Relaxed structures: ZrS2 on PdS2

In the stack, the two sheets are strained by up to about 3% to share a cell.

The stack (Pd12S54Zr15), relaxed in r2SCAN+rVV10:
81
Lattice="11.04 0 0 -5.52 16.0716 0 0 0 21.4023" pbc="T T F"
S -0.612 3.221 6.975
S 4.915 3.216 6.987
S 2.155 4.819 6.987
S 7.669 4.817 6.974
S -0.607 8.575 6.991
S 4.914 8.575 6.99
S -3.368 10.175 6.976
S 2.153 10.177 6.993
S -0.604 13.93 6.994
S 4.91 13.936 6.979
S -3.364 15.533 6.99
S 2.152 15.533 6.993
Pd 2.764 2.683 7.652
Pd 8.279 2.683 7.654
Pd 0.001 5.353 7.652
Pd 5.523 5.355 7.653
Pd -2.761 8.04 7.655
Pd 2.762 8.039 7.657
Pd 0.001 10.713 7.664
Pd 5.522 10.713 7.652
Pd -2.759 13.395 7.657
Pd 2.761 13.395 7.661
Pd -5.52 16.07 7.651
Pd 0 16.07 7.663
S 3.364 0.54 8.312
S 8.883 0.543 8.305
S 0.607 2.14 8.278
S 6.123 2.144 8.31
S 3.372 5.897 8.297
S 8.878 5.894 8.289
S 0.606 7.49 8.3
S 6.122 7.5 8.311
S -2.164 11.245 8.305
S 3.371 11.251 8.306
S 0.604 12.856 8.32
S 6.122 12.863 8.296
S 0.307 2.309 11.548
S 3.989 2.313 11.515
S 7.676 2.31 11.524
S -1.524 5.522 11.543
S 2.141 5.522 11.531
S 5.833 5.524 11.512
S 0.308 8.744 11.532
S 3.989 8.736 11.509
S 7.675 8.738 11.516
S 5.829 11.946 11.534
S -1.527 11.958 11.534
S 2.149 11.953 11.531
S -3.374 15.162 11.518
S 0.311 15.171 11.51
S 3.996 15.159 11.523
Zr 0.31 0.166 12.963
Zr 3.99 0.169 12.953
Zr 7.672 0.168 12.956
Zr 2.148 3.383 12.964
Zr 5.831 3.383 12.955
Zr 9.513 3.383 12.97
Zr 0.311 6.598 12.968
Zr 3.99 6.598 12.955
Zr 7.672 6.599 12.96
Zr -1.528 9.812 12.962
Zr 2.15 9.812 12.959
Zr 5.831 9.81 12.956
Zr -3.37 13.028 12.964
Zr 0.311 13.029 12.96
Zr 3.991 13.026 12.964
S 2.156 1.241 14.392
S 5.83 1.245 14.387
S 9.506 1.239 14.396
S 0.312 4.46 14.403
S 3.993 4.46 14.389
S 7.666 4.46 14.393
S -1.533 7.676 14.395
S 2.156 7.675 14.393
S 5.829 7.671 14.39
S -3.371 10.886 14.392
S 0.311 10.892 14.394
S 3.991 10.884 14.392
S -1.53 14.107 14.393
S 2.15 14.105 14.393
S 5.83 14.101 14.399
